Relaxed structures from a DFT study of interstitial H at the prismatic stacking fault on (11-20) in GaN (P63mc)

They can include metastable forms and reference structures, such as a clean host or a free molecule. Learned potentials proposed many of the starting structures, and made any amorphous part.

A guest at one site (Ga120HN120, charge +1), relaxed in r2SCAN:
241
Lattice="10.3685 0 0 0 11.0286 0 -2.5921 0 24.0629" pbc="T T T"
Ga -0.003 0.918 0.716
N 3.232 0.916 0.715
Ga 5.185 0.917 0.717
N 8.414 0.919 0.726
N 0.638 4.596 0.728
Ga 2.59 4.598 0.718
N 5.823 4.595 0.727
Ga 7.776 4.596 0.721
Ga -0.001 6.433 0.722
N 3.231 6.433 0.728
Ga 5.185 6.432 0.722
N 8.415 6.433 0.729
N 0.639 10.11 0.728
Ga 2.591 10.108 0.718
N 5.823 10.109 0.728
Ga 7.776 10.109 0.721
N 0.636 1.84 2.316
Ga 2.587 1.844 2.28
N 5.819 1.838 2.316
Ga 7.771 1.841 2.306
Ga -0.004 3.68 2.312
N 3.227 3.68 2.321
Ga 5.181 3.676 2.31
N 8.412 3.677 2.321
N 0.638 7.353 2.32
Ga 2.589 7.353 2.31
N 5.822 7.35 2.32
Ga 7.775 7.352 2.313
Ga -0.004 9.188 2.308
N 3.231 9.188 2.318
Ga 5.185 9.186 2.309
N 8.413 9.19 2.32
Ga -0.022 0.912 3.886
N 3.231 0.912 3.875
Ga 5.189 0.914 3.896
N 8.405 0.918 3.904
N 0.637 4.599 3.912
Ga 2.588 4.611 3.899
N 5.816 4.592 3.91
Ga 7.771 4.6 3.902
Ga -0.004 6.438 3.906
N 3.23 6.446 3.917
Ga 5.184 6.432 3.905
N 8.412 6.436 3.913
N 0.636 10.111 3.909
Ga 2.584 10.106 3.89
N 5.819 10.105 3.911
Ga 7.773 10.107 3.903
Ga 2.522 1.861 5.363
N 0.608 1.837 5.494
N 5.827 1.83 5.498
Ga 7.785 1.846 5.489
Ga -0.017 3.691 5.497
N 3.22 3.668 5.505
Ga 5.185 3.673 5.494
N 8.405 3.684 5.505
N 5.818 7.345 5.506
N 0.638 7.358 5.509
Ga 2.589 7.36 5.503
Ga 7.775 7.353 5.501
Ga -0.001 9.192 5.493
N 3.232 9.226 5.516
Ga 5.192 9.179 5.493
N 8.419 9.193 5.504
Ga -0.017 0.921 7.091
Ga 5.309 0.866 7.084
N 8.405 0.929 7.097
N 3.278 1.046 7.082
N 0.626 4.589 7.096
Ga 2.569 4.614 7.088
N 5.807 4.58 7.096
Ga 7.762 4.609 7.091
Ga -0.011 6.43 7.092
N 3.225 6.444 7.098
Ga 5.179 6.42 7.092
N 8.408 6.442 7.097
N 0.646 10.125 7.099
Ga 2.565 10.074 7.102
N 5.837 10.069 7.097
Ga 7.795 10.107 7.093
H 3.529 2.041 7.169
N 0.605 1.837 8.699
N 5.829 1.825 8.68
Ga 7.78 1.86 8.705
Ga -0.023 3.681 8.698
N 3.227 3.669 8.679
Ga 5.187 3.657 8.702
N 8.41 3.686 8.68
N 5.829 7.342 8.68
N 0.648 7.354 8.678
Ga 2.589 7.373 8.696
Ga 7.775 7.367 8.697
Ga -0.003 9.174 8.706
N 3.243 9.221 8.679
Ga 5.193 9.162 8.706
N 8.427 9.194 8.684
Ga 2.493 1.895 8.877
N 0.657 4.545 10.244
N 5.834 4.536 10.249
Ga 2.597 4.608 10.25
N 3.249 6.506 10.249
N 8.43 6.491 10.249
Ga -0.027 0.923 10.272
Ga 5.2 0.928 10.256
N 3.253 0.96 10.286
N 8.414 0.971 10.255
Ga 7.777 4.584 10.253
Ga 5.193 6.449 10.253
Ga 0.003 6.456 10.251
N 5.835 10.049 10.252
N 0.653 10.054 10.254
Ga 2.59 10.081 10.271
Ga 7.778 10.087 10.255
Ga 2.591 0.912 12.138
Ga 7.775 0.926 12.114
N 0.651 0.968 12.101
N 5.835 0.969 12.099
N 3.246 4.543 12.09
N 8.431 4.538 12.092
Ga 0.004 4.583 12.103
Ga 5.188 4.581 12.106
Ga 7.783 6.448 12.105
N 0.655 6.492 12.093
Ga 2.596 6.453 12.11
N 5.84 6.488 12.094
N 3.246 10.038 12.103
N 8.429 10.048 12.096
Ga 0.001 10.085 12.114
Ga 5.189 10.088 12.111
Ga 2.59 3.658 13.649
N 3.239 1.833 13.67
N 8.422 1.832 13.663
Ga -0.004 1.857 13.657
Ga 5.183 1.855 13.656
N 0.647 3.68 13.658
N 5.831 3.678 13.66
Ga 7.775 3.657 13.651
N 3.242 7.343 13.667
N 8.424 7.345 13.663
Ga -0.001 7.366 13.655
Ga 5.186 7.366 13.655
N 0.648 9.19 13.667
Ga 2.591 9.162 13.665
N 5.832 9.19 13.665
Ga 7.776 9.167 13.657
N 0.638 0.925 15.244
N 5.822 0.924 15.244
N 3.23 4.583 15.241
N 8.415 4.584 15.242
N 0.639 6.437 15.244
N 5.823 6.437 15.244
N 3.23 10.1 15.247
N 8.414 10.1 15.244
Ga 2.588 0.906 15.261
Ga 7.772 0.905 15.255
Ga -0.004 4.604 15.252
Ga 5.181 4.604 15.253
Ga 2.589 6.416 15.257
Ga 7.773 6.418 15.254
Ga -0.004 10.12 15.257
Ga 5.181 10.119 15.256
Ga 0 1.84 16.838
N 3.232 1.834 16.837
Ga 5.185 1.839 16.839
N 8.416 1.834 16.834
N 0.64 3.677 16.833
Ga 2.593 3.671 16.837
N 5.824 3.677 16.833
Ga 7.777 3.671 16.837
N 3.232 7.347 16.835
N 8.416 7.347 16.834
Ga 0 7.353 16.838
Ga 5.185 7.353 16.838
N 0.64 9.191 16.835
Ga 2.593 9.184 16.841
N 5.824 9.191 16.835
Ga 7.777 9.185 16.839
N 0.64 0.918 18.425
Ga 2.593 0.915 18.429
N 5.825 0.918 18.426
Ga 7.777 0.915 18.428
N -1.952 4.593 18.425
Ga 0.001 4.595 18.426
N 3.232 4.593 18.425
Ga 5.185 4.595 18.427
N 0.64 6.432 18.426
Ga 2.593 6.43 18.428
N 5.825 6.432 18.427
Ga 7.777 6.43 18.428
N -1.952 10.107 18.426
Ga 0.001 10.109 18.428
N 3.233 10.107 18.427
Ga 5.185 10.109 18.428
N -1.952 1.837 20.016
Ga 0.001 1.838 20.014
N 3.233 1.837 20.017
Ga 5.186 1.838 20.016
N 0.641 3.675 20.016
Ga 2.594 3.674 20.016
N 5.825 3.675 20.017
Ga 7.778 3.674 20.016
N -1.951 7.351 20.017
Ga 0.001 7.351 20.016
N 3.233 7.351 20.018
Ga 5.186 7.352 20.017
N 0.641 9.188 20.017
Ga 2.594 9.188 20.017
N 5.825 9.189 20.018
Ga 7.778 9.188 20.017
N 0.641 0.917 21.604
Ga 2.594 0.917 21.604
N 5.825 0.917 21.608
Ga 7.777 0.917 21.603
N -1.952 4.595 21.608
Ga 0.001 4.595 21.604
N 3.233 4.594 21.608
Ga 5.185 4.595 21.605
N 0.641 6.432 21.609
Ga 2.593 6.431 21.606
N 5.825 6.432 21.609
Ga 7.777 6.432 21.606
N -1.952 10.109 21.608
Ga 0.001 10.109 21.604
N 3.233 10.108 21.609
Ga 5.185 10.109 21.606
N -1.953 1.838 23.197
Ga 0 1.839 23.185
N 3.232 1.838 23.198
Ga 5.185 1.839 23.192
N 0.639 3.675 23.199
Ga 2.593 3.675 23.194
N 5.824 3.676 23.2
Ga 7.776 3.676 23.194
N -1.952 7.352 23.2
Ga 0 7.352 23.194
N 3.232 7.351 23.2
Ga 5.185 7.352 23.195
N 0.64 9.189 23.199
Ga 2.593 9.188 23.194
N 5.824 9.189 23.2
Ga 7.777 9.189 23.194

A guest at one site (Ga120HN120, charge +1), relaxed in r2SCAN:
241
Lattice="10.3685 0 0 0 11.0286 0 -2.5921 0 24.0629" pbc="T T T"
Ga 0.008 0.91 0.721
N 3.242 0.907 0.713
Ga 5.195 0.909 0.716
N 8.425 0.911 0.725
N 0.648 4.588 0.728
Ga 2.6 4.587 0.72
N 5.832 4.587 0.727
Ga 7.785 4.589 0.723
Ga 0.008 6.425 0.723
N 3.24 6.423 0.724
Ga 5.193 6.424 0.722
N 8.424 6.426 0.728
N 0.648 10.102 0.727
Ga 2.601 10.099 0.716
N 5.833 10.101 0.725
Ga 7.786 10.102 0.722
N 0.649 1.83 2.319
Ga 2.601 1.827 2.289
N 5.836 1.829 2.309
Ga 7.788 1.831 2.309
Ga 0.008 3.667 2.312
N 3.24 3.663 2.316
Ga 5.194 3.665 2.309
N 8.424 3.669 2.32
N 0.648 7.343 2.321
Ga 2.6 7.341 2.308
N 5.832 7.342 2.319
Ga 7.785 7.345 2.313
Ga 0.009 9.181 2.311
N 3.242 9.177 2.309
Ga 5.195 9.178 2.308
N 8.425 9.183 2.318
Ga 0.01 0.906 3.899
N 3.244 0.905 3.878
Ga 5.2 0.907 3.887
N 8.431 0.911 3.907
N 0.646 4.585 3.912
Ga 2.598 4.585 3.895
N 5.829 4.581 3.909
Ga 7.782 4.589 3.902
Ga 0.004 6.423 3.903
N 3.239 6.414 3.903
Ga 5.193 6.418 3.901
N 8.421 6.426 3.91
N 0.652 10.1 3.91
Ga 2.603 10.093 3.888
N 5.833 10.097 3.907
Ga 7.787 10.102 3.902
Ga 2.587 1.851 5.42
N 0.648 1.832 5.51
N 5.855 1.833 5.478
Ga 7.805 1.839 5.487
Ga -0.001 3.674 5.496
N 3.234 3.669 5.512
Ga 5.193 3.664 5.494
N 8.419 3.68 5.508
N 0.643 7.34 5.505
Ga 2.595 7.323 5.483
N 5.828 7.33 5.503
Ga 7.781 7.345 5.496
N 3.244 9.149 5.474
Ga 0.005 9.178 5.489
Ga 5.2 9.165 5.486
N 8.426 9.183 5.5
N 3.33 0.786 6.877
Ga 5.283 0.874 7.039
Ga 2.58 10.025 7.046
Ga 0.016 0.904 7.09
N 8.43 0.926 7.102
N 0.627 4.584 7.099
Ga 2.571 4.606 7.08
N 5.807 4.578 7.098
Ga 7.758 4.609 7.082
Ga -0.009 6.426 7.087
N 3.224 6.434 7.103
Ga 5.178 6.417 7.089
N 8.411 6.437 7.098
N 0.642 10.097 7.098
N 5.853 10.069 7.085
Ga 7.8 10.103 7.086
H 3.08 1.208 7.757
N 5.805 1.82 8.658
N 0.591 1.858 8.73
Ga 7.764 1.853 8.688
Ga -0.062 3.707 8.691
N 3.233 3.74 8.716
Ga 5.191 3.655 8.696
N 8.386 3.686 8.684
N 0.645 7.345 8.682
N 5.826 7.345 8.679
Ga 2.588 7.382 8.69
Ga 7.771 7.366 8.691
Ga -0.008 9.166 8.695
N 3.237 9.213 8.675
Ga 5.186 9.17 8.685
N 8.422 9.191 8.687
Ga 2.365 2.171 9.226
Ga 5.201 0.935 10.246
N 0.659 4.542 10.247
Ga 2.571 10.084 10.248
N 5.816 10.055 10.245
Ga 7.761 10.082 10.25
Ga -0.068 0.902 10.278
N 3.242 0.982 10.303
N 8.384 0.97 10.252
N 5.821 4.542 10.252
Ga 7.761 4.587 10.257
Ga 2.598 4.715 10.272
Ga -0.009 6.467 10.256
Ga 5.197 6.466 10.256
N 8.423 6.491 10.25
N 3.251 6.563 10.275
N 0.636 10.051 10.251
Ga 7.76 0.924 12.116
N 0.64 0.965 12.102
N 5.821 0.971 12.096
N 8.427 4.539 12.094
Ga -0.002 4.587 12.106
N 3.24 4.571 12.104
Ga 5.183 4.591 12.11
N 0.649 6.498 12.096
Ga 2.59 6.486 12.137
N 5.839 6.495 12.099
Ga 7.78 6.451 12.109
N 3.233 10.034 12.091
N 8.418 10.046 12.093
Ga -0.01 10.076 12.115
Ga 5.18 10.089 12.105
Ga 2.578 0.885 12.171
N 3.232 1.838 13.676
N 8.414 1.832 13.662
Ga -0.012 1.857 13.659
Ga 5.178 1.859 13.657
N 0.641 3.68 13.658
Ga 2.584 3.665 13.652
N 5.825 3.681 13.66
Ga 7.77 3.658 13.653
N 8.419 7.348 13.667
Ga -0.009 7.368 13.663
N 3.242 7.358 13.688
Ga 5.186 7.372 13.662
N 0.643 9.191 13.669
Ga 2.585 9.171 13.67
N 5.825 9.197 13.663
Ga 7.768 9.17 13.658
N 0.633 0.927 15.245
N 5.818 0.928 15.244
N 3.227 4.585 15.245
N 8.411 4.584 15.243
N 0.636 6.437 15.246
N 5.821 6.439 15.247
N 3.226 10.108 15.248
N 8.41 10.101 15.244
Ga 2.583 0.912 15.272
Ga 7.768 0.907 15.258
Ga -0.007 4.604 15.256
Ga 5.178 4.605 15.257
Ga 2.586 6.418 15.268
Ga 7.77 6.418 15.259
Ga -0.009 10.122 15.26
Ga 5.178 10.123 15.258
Ga -0.003 1.84 16.842
N 3.232 1.836 16.842
Ga 5.184 1.84 16.842
N 8.414 1.833 16.835
N 0.638 3.676 16.833
Ga 2.591 3.672 16.843
N 5.823 3.677 16.834
Ga 7.775 3.671 16.84
N 3.231 7.349 16.841
N 8.415 7.347 16.836
Ga -0.001 7.353 16.842
Ga 5.184 7.354 16.843
N 0.639 9.19 16.834
Ga 2.591 9.186 16.844
N 5.822 9.191 16.833
Ga 7.775 9.184 16.841
N 0.641 0.916 18.425
Ga 2.594 0.914 18.434
N 5.826 0.916 18.426
Ga 7.778 0.914 18.431
N -1.951 4.591 18.426
Ga 0.002 4.594 18.43
N 3.234 4.592 18.428
Ga 5.186 4.594 18.431
N 0.641 6.43 18.427
Ga 2.594 6.429 18.434
N 5.826 6.431 18.427
Ga 7.778 6.428 18.431
N -1.951 10.105 18.427
Ga 0.001 10.107 18.431
N 3.234 10.106 18.428
Ga 5.186 10.108 18.431
N -1.949 1.834 20.017
Ga 0.004 1.835 20.017
N 3.237 1.835 20.019
Ga 5.189 1.835 20.019
N 0.644 3.671 20.016
Ga 2.597 3.671 20.019
N 5.828 3.672 20.017
Ga 7.781 3.671 20.019
N -1.948 7.348 20.018
Ga 0.004 7.348 20.019
N 3.236 7.348 20.02
Ga 5.189 7.349 20.02
N 0.644 9.185 20.015
Ga 2.597 9.185 20.019
N 5.828 9.186 20.017
Ga 7.781 9.185 20.019
N 0.646 0.912 21.603
Ga 2.599 0.912 21.606
N 5.83 0.913 21.607
Ga 7.782 0.912 21.607
N -1.946 4.59 21.609
Ga 0.006 4.59 21.606
N 3.238 4.59 21.609
Ga 5.191 4.59 21.608
N 0.646 6.426 21.607
Ga 2.598 6.427 21.608
N 5.83 6.427 21.609
Ga 7.783 6.427 21.608
N -1.946 10.104 21.608
Ga 0.006 10.104 21.605
N 3.238 10.104 21.608
Ga 5.191 10.105 21.608
N -1.945 1.832 23.199
Ga 0.007 1.831 23.189
N 3.24 1.832 23.196
Ga 5.193 1.832 23.195
N 0.647 3.668 23.197
Ga 2.6 3.669 23.195
N 5.832 3.669 23.199
Ga 7.784 3.669 23.196
N -1.945 7.346 23.2
Ga 0.007 7.345 23.195
N 3.239 7.345 23.2
Ga 5.192 7.346 23.197
N 0.648 9.181 23.194
Ga 2.6 9.182 23.195
N 5.832 9.183 23.198
Ga 7.784 9.183 23.196

A guest at one site (Ga120HN120, charge +1), relaxed in r2SCAN:
241
Lattice="10.3685 0 0 0 11.0286 0 -2.5921 0 24.0629" pbc="T T T"
Ga -0.003 0.924 0.725
N 3.229 0.925 0.733
Ga 5.182 0.924 0.726
N 8.413 0.925 0.731
N 0.637 4.602 0.728
Ga 2.59 4.603 0.72
N 5.822 4.602 0.728
Ga 7.774 4.602 0.722
Ga -0.002 6.439 0.723
N 3.23 6.44 0.728
Ga 5.183 6.44 0.723
N 8.414 6.439 0.729
N 0.637 10.116 0.729
Ga 2.59 10.117 0.724
N 5.821 10.116 0.73
Ga 7.774 10.116 0.725
N 0.634 1.846 2.322
Ga 2.586 1.848 2.314
N 5.818 1.846 2.324
Ga 7.771 1.846 2.314
Ga -0.006 3.683 2.31
N 3.228 3.684 2.317
Ga 5.181 3.683 2.311
N 8.411 3.684 2.32
N 0.635 7.36 2.32
Ga 2.588 7.364 2.309
N 5.82 7.361 2.32
Ga 7.773 7.361 2.313
Ga -0.005 9.197 2.314
N 3.227 9.201 2.324
Ga 5.18 9.199 2.315
N 8.411 9.199 2.323
Ga -0.012 0.925 3.902
N 3.222 0.937 3.921
Ga 5.176 0.928 3.907
N 8.405 0.93 3.914
N 0.634 4.602 3.91
Ga 2.586 4.608 3.889
N 5.815 4.605 3.911
Ga 7.769 4.607 3.9
Ga -0.007 6.441 3.903
N 3.225 6.446 3.91
Ga 5.179 6.444 3.903
N 8.409 6.443 3.912
N 0.631 10.118 3.913
Ga 2.583 10.128 3.901
N 5.816 10.12 3.913
Ga 7.769 10.12 3.905
N 0.623 1.842 5.51
N 5.804 1.845 5.514
Ga 7.761 1.848 5.498
Ga 2.569 1.851 5.497
Ga -0.017 3.678 5.484
N 3.22 3.695 5.509
Ga 5.182 3.688 5.493
N 8.404 3.685 5.499
N 0.632 7.361 5.502
Ga 2.584 7.391 5.477
N 5.816 7.363 5.502
Ga 7.769 7.368 5.494
Ga -0.011 9.198 5.496
N 3.226 9.22 5.504
Ga 5.18 9.201 5.497
N 8.406 9.204 5.507
Ga 2.531 4.717 6.997
Ga -0.035 0.899 7.073
Ga 5.18 0.911 7.096
N 8.393 0.93 7.095
N 3.21 0.952 7.125
N 0.614 4.604 7.087
N 5.83 4.608 7.088
Ga 7.784 4.623 7.075
Ga -0.022 6.449 7.085
Ga 5.185 6.444 7.085
N 3.23 6.488 7.079
N 8.405 6.458 7.094
N 0.63 10.106 7.1
Ga 2.579 10.113 7.09
N 5.807 10.108 7.103
Ga 7.76 10.12 7.092
H 3.506 2.991 7.833
N 3.289 3.686 8.563
N 0.59 1.82 8.69
N 5.824 1.846 8.687
Ga 7.778 1.852 8.695
Ga -0.013 3.664 8.678
Ga 5.316 3.699 8.708
N 8.416 3.685 8.672
N 0.647 7.35 8.68
Ga 2.588 7.375 8.69
N 5.829 7.353 8.684
Ga 7.776 7.375 8.698
Ga -0.009 9.176 8.697
N 3.232 9.199 8.692
Ga 5.179 9.178 8.699
N 8.417 9.201 8.683
Ga 2.468 1.675 8.768
N 0.675 4.515 10.23
N 3.252 6.431 10.212
Ga 0.015 6.451 10.245
Ga 5.202 6.452 10.249
N 8.444 6.49 10.247
Ga -0.036 0.922 10.275
Ga 5.197 0.939 10.257
N 3.25 0.97 10.289
N 8.407 0.976 10.257
Ga 2.591 4.555 10.262
N 5.868 4.554 10.268
Ga 7.813 4.585 10.254
N 0.648 10.052 10.254
Ga 2.589 10.059 10.278
N 5.83 10.059 10.251
Ga 7.771 10.09 10.252
Ga 2.585 0.91 12.134
Ga 7.772 0.927 12.115
N 0.647 0.966 12.103
N 5.832 0.973 12.101
N 3.261 4.505 12.079
N 8.446 4.536 12.095
Ga 0.015 4.572 12.103
Ga 5.206 4.581 12.114
Ga 2.609 6.428 12.095
Ga 7.788 6.449 12.103
N 0.668 6.475 12.085
N 5.841 6.491 12.094
N 3.246 10.036 12.105
N 8.426 10.049 12.095
Ga -0.002 10.082 12.112
Ga 5.19 10.092 12.109
N 3.244 7.329 13.65
Ga 0.005 7.358 13.649
Ga -0.003 1.85 13.661
N 3.241 1.821 13.671
N 8.423 1.829 13.665
Ga 5.185 1.853 13.66
Ga 2.596 3.642 13.656
N 0.654 3.673 13.659
N 5.839 3.677 13.664
Ga 7.784 3.654 13.654
N 8.429 7.343 13.659
Ga 5.189 7.368 13.656
N 0.648 9.183 13.663
Ga 2.591 9.154 13.661
N 5.833 9.191 13.664
Ga 7.777 9.167 13.656
N 0.639 0.919 15.246
N 5.823 0.923 15.247
N 3.235 4.579 15.237
N 8.419 4.583 15.242
N 0.642 6.435 15.24
N 5.826 6.438 15.243
N 3.231 10.091 15.244
N 8.416 10.097 15.243
Ga 2.589 0.897 15.264
Ga 7.774 0.903 15.259
Ga 0 4.601 15.254
Ga 5.186 4.604 15.257
Ga 2.592 6.412 15.252
Ga 7.778 6.417 15.254
Ga -0.003 10.114 15.256
Ga 5.182 10.117 15.257
Ga 0.002 1.837 16.842
N 3.234 1.83 16.837
Ga 5.187 1.838 16.842
N 8.417 1.833 16.835
N 0.642 3.675 16.833
Ga 2.595 3.668 16.838
N 5.826 3.676 16.835
Ga 7.78 3.67 16.84
N 3.234 7.343 16.829
N 8.418 7.346 16.832
Ga 0.003 7.351 16.837
Ga 5.187 7.353 16.84
N 0.641 9.188 16.835
Ga 2.594 9.181 16.842
N 5.825 9.19 16.836
Ga 7.779 9.184 16.841
N 0.641 0.918 18.429
Ga 2.594 0.915 18.433
N 5.826 0.918 18.429
Ga 7.778 0.916 18.432
N -1.95 4.593 18.425
Ga 0.003 4.595 18.428
N 3.234 4.592 18.424
Ga 5.187 4.596 18.43
N 0.642 6.432 18.425
Ga 2.595 6.429 18.428
N 5.826 6.433 18.427
Ga 7.779 6.43 18.429
N -1.951 10.107 18.426
Ga 0.002 10.109 18.43
N 3.233 10.106 18.427
Ga 5.186 10.11 18.431
N -1.951 1.838 20.018
Ga 0.002 1.839 20.02
N 3.233 1.838 20.019
Ga 5.186 1.839 20.02
N 0.641 3.676 20.017
Ga 2.594 3.675 20.018
N 5.826 3.677 20.018
Ga 7.779 3.676 20.019
N -1.951 7.353 20.016
Ga 0.002 7.353 20.017
N 3.233 7.352 20.015
Ga 5.186 7.354 20.018
N 0.641 9.19 20.019
Ga 2.594 9.189 20.02
N 5.825 9.191 20.019
Ga 7.778 9.19 20.02
N 0.64 0.921 21.612
Ga 2.593 0.92 21.61
N 5.825 0.921 21.611
Ga 7.777 0.921 21.609
N -1.952 4.598 21.608
Ga 0.001 4.598 21.606
N 3.233 4.598 21.608
Ga 5.185 4.598 21.607
N 0.64 6.435 21.609
Ga 2.593 6.435 21.607
N 5.825 6.435 21.61
Ga 7.778 6.435 21.608
N -1.952 10.112 21.609
Ga 0.001 10.112 21.608
N 3.232 10.112 21.609
Ga 5.185 10.112 21.609
N -1.953 1.842 23.201
Ga 0 1.843 23.198
N 3.231 1.843 23.202
Ga 5.184 1.843 23.198
N 0.639 3.68 23.2
Ga 2.592 3.68 23.197
N 5.823 3.68 23.201
Ga 7.776 3.68 23.197
N -1.953 7.357 23.2
Ga 0 7.358 23.195
N 3.231 7.357 23.199
Ga 5.184 7.357 23.197
N 0.639 9.195 23.202
Ga 2.592 9.194 23.198
N 5.823 9.195 23.202
Ga 7.776 9.194 23.198

A guest at one site (Ga120HN120, charge +1), relaxed in r2SCAN:
241
Lattice="10.3685 0 0 0 11.0286 0 -2.5921 0 24.0629" pbc="T T T"
Ga -0.003 0.916 0.721
N 3.23 0.915 0.726
Ga 5.182 0.915 0.722
N 8.413 0.917 0.728
N 0.636 4.594 0.727
Ga 2.589 4.595 0.713
N 5.821 4.594 0.729
Ga 7.774 4.595 0.722
Ga -0.003 6.432 0.723
N 3.229 6.431 0.728
Ga 5.182 6.431 0.723
N 8.413 6.432 0.729
N 0.637 10.108 0.73
Ga 2.59 10.107 0.722
N 5.821 10.107 0.73
Ga 7.774 10.108 0.724
N 0.635 1.836 2.319
Ga 2.587 1.833 2.307
N 5.819 1.834 2.32
Ga 7.772 1.835 2.312
Ga -0.007 3.673 2.307
N 3.228 3.67 2.306
Ga 5.182 3.671 2.31
N 8.409 3.674 2.319
N 0.634 7.349 2.322
N 5.819 7.348 2.322
Ga 2.587 7.352 2.31
Ga 7.772 7.351 2.314
Ga -0.005 9.187 2.313
N 3.228 9.187 2.32
Ga 5.181 9.186 2.313
N 8.412 9.188 2.321
Ga -0.008 0.911 3.898
N 3.227 0.912 3.905
Ga 5.181 0.91 3.9
N 8.409 0.916 3.91
N 0.631 4.592 3.908
Ga 2.582 4.597 3.868
N 5.812 4.59 3.912
Ga 7.765 4.596 3.898
Ga -0.009 6.432 3.905
N 3.222 6.433 3.913
Ga 5.177 6.429 3.903
N 8.408 6.432 3.914
N 0.634 10.104 3.912
Ga 2.586 10.105 3.902
N 5.818 10.102 3.913
Ga 7.772 10.106 3.905
N 0.631 1.833 5.499
Ga 2.579 1.827 5.477
N 5.814 1.828 5.503
Ga 7.768 1.832 5.494
Ga -0.034 3.66 5.474
N 3.224 3.663 5.47
Ga 5.185 3.666 5.494
N 8.394 3.674 5.499
N 0.633 7.348 5.509
N 5.812 7.341 5.506
Ga 2.585 7.365 5.493
Ga 7.767 7.354 5.497
Ga -0.007 9.189 5.499
N 3.227 9.197 5.51
Ga 5.182 9.183 5.498
N 8.409 9.19 5.506
Ga 2.484 4.63 6.922
Ga -0.007 0.905 7.078
N 3.232 0.944 7.093
Ga 5.188 0.893 7.078
N 8.416 0.922 7.091
N 0.59 4.586 7.082
N 5.816 4.574 7.1
Ga 7.774 4.607 7.081
Ga -0.029 6.441 7.091
N 3.214 6.417 7.099
Ga 5.182 6.418 7.085
N 8.397 6.443 7.098
N 0.636 10.103 7.099
Ga 2.583 10.114 7.092
N 5.817 10.091 7.097
Ga 7.77 10.113 7.091
H 3.569 4.792 8.589
Ga 2.574 1.801 8.677
N 5.849 1.793 8.676
Ga 7.799 1.837 8.69
N 0.659 1.852 8.672
Ga 5.318 3.609 8.707
Ga -0.02 3.664 8.694
N 8.41 3.679 8.68
N 3.292 3.804 8.705
N 0.636 7.345 8.684
N 5.817 7.337 8.683
Ga 2.575 7.369 8.704
Ga 7.766 7.369 8.699
Ga -0.007 9.177 8.697
N 3.235 9.194 8.685
Ga 5.183 9.168 8.698
N 8.418 9.193 8.683
N 3.256 1.023 10.245
N 8.442 0.975 10.248
N 3.233 6.457 10.245
N 0.658 10.065 10.244
Ga 0.01 0.943 10.252
Ga 5.202 0.925 10.256
N 0.622 4.523 10.263
N 5.848 4.532 10.262
Ga 7.795 4.583 10.261
Ga 5.185 6.444 10.256
Ga -0.005 6.458 10.257
N 8.426 6.49 10.252
N 5.838 10.049 10.25
Ga 2.596 10.099 10.25
Ga 7.783 10.092 10.25
Ga 2.525 4.556 10.374
Ga 2.596 0.947 12.109
Ga 7.787 0.936 12.105
N 0.658 0.986 12.093
N 5.844 0.979 12.095
N 3.252 4.548 12.14
N 8.422 4.546 12.107
Ga -0.016 4.591 12.13
Ga 5.198 4.581 12.118
N 0.656 6.492 12.095
Ga 2.6 6.473 12.118
N 5.832 6.49 12.095
Ga 7.775 6.455 12.108
Ga 0.006 10.103 12.102
N 3.25 10.074 12.085
Ga 5.196 10.097 12.107
N 8.433 10.056 12.093
N 3.241 1.839 13.667
N 8.425 1.836 13.662
Ga -0.001 1.86 13.656
Ga 5.186 1.857 13.656
N 0.646 3.685 13.671
Ga 2.587 3.658 13.686
N 5.831 3.681 13.671
Ga 7.774 3.658 13.664
Ga -0.001 7.379 13.655
N 3.242 7.365 13.667
Ga 5.186 7.376 13.658
N 8.423 7.353 13.662
N 0.649 9.202 13.657
Ga 2.592 9.189 13.651
N 5.833 9.198 13.663
Ga 7.778 9.178 13.654
N 0.639 0.93 15.243
N 5.824 0.929 15.245
N 8.414 4.591 15.248
N 0.638 6.447 15.242
N 5.822 6.444 15.244
N 3.232 10.107 15.243
N 8.416 10.105 15.244
Ga 2.589 0.911 15.259
Ga 7.774 0.909 15.256
Ga -0.006 4.613 15.263
N 3.231 4.597 15.258
Ga 5.181 4.611 15.262
Ga 2.587 6.43 15.259
Ga 7.773 6.426 15.256
Ga -0.003 10.125 15.254
Ga 5.182 10.125 15.256
Ga 0 1.844 16.84
N 3.232 1.84 16.836
Ga 5.185 1.844 16.841
N 8.416 1.838 16.835
N 0.64 3.682 16.838
Ga 2.592 3.677 16.849
N 5.824 3.681 16.838
Ga 7.777 3.675 16.843
Ga 0 7.36 16.84
N 3.232 7.355 16.837
Ga 5.185 7.359 16.841
N 8.416 7.353 16.835
N 0.64 9.197 16.833
Ga 2.593 9.191 16.839
N 5.824 9.196 16.834
Ga 7.777 9.19 16.839
N 0.64 0.922 18.426
Ga 2.593 0.919 18.431
N 5.824 0.922 18.427
Ga 7.777 0.919 18.43
N -1.952 4.597 18.429
Ga 0 4.599 18.432
N 3.233 4.598 18.433
Ga 5.185 4.599 18.433
N 0.64 6.437 18.426
Ga 2.593 6.435 18.431
N 5.824 6.436 18.427
Ga 7.777 6.434 18.43
N -1.952 10.11 18.427
Ga 0.001 10.113 18.429
N 3.232 10.111 18.427
Ga 5.185 10.113 18.43
N -1.952 1.839 20.018
Ga 0.001 1.84 20.018
N 3.232 1.839 20.019
Ga 5.185 1.84 20.019
N 0.64 3.677 20.018
Ga 2.593 3.676 20.022
N 5.824 3.677 20.019
Ga 7.777 3.676 20.019
N -1.952 7.354 20.019
Ga 0.001 7.355 20.019
N 3.232 7.354 20.019
Ga 5.185 7.355 20.019
N 0.64 9.192 20.017
Ga 2.593 9.191 20.019
N 5.824 9.192 20.018
Ga 7.777 9.191 20.019
N 0.64 0.918 21.608
Ga 2.592 0.918 21.608
N 5.824 0.919 21.609
Ga 7.776 0.918 21.607
N -1.953 4.596 21.61
Ga 0 4.596 21.606
N 3.232 4.596 21.611
Ga 5.184 4.596 21.608
N 0.639 6.433 21.609
Ga 2.592 6.433 21.608
N 5.824 6.433 21.61
Ga 7.776 6.433 21.608
N -1.953 10.11 21.61
Ga 0 10.11 21.607
N 3.232 10.11 21.61
Ga 5.184 10.11 21.608
N -1.954 1.837 23.2
Ga -0.001 1.837 23.195
N 3.231 1.837 23.201
Ga 5.183 1.837 23.197
N 0.639 3.674 23.196
Ga 2.592 3.674 23.196
N 5.822 3.675 23.2
Ga 7.775 3.674 23.195
N -1.954 7.352 23.201
Ga -0.001 7.352 23.196
N 3.23 7.352 23.202
Ga 5.183 7.352 23.197
N 0.639 9.189 23.2
Ga 2.591 9.189 23.197
N 5.823 9.189 23.201
Ga 7.775 9.189 23.197
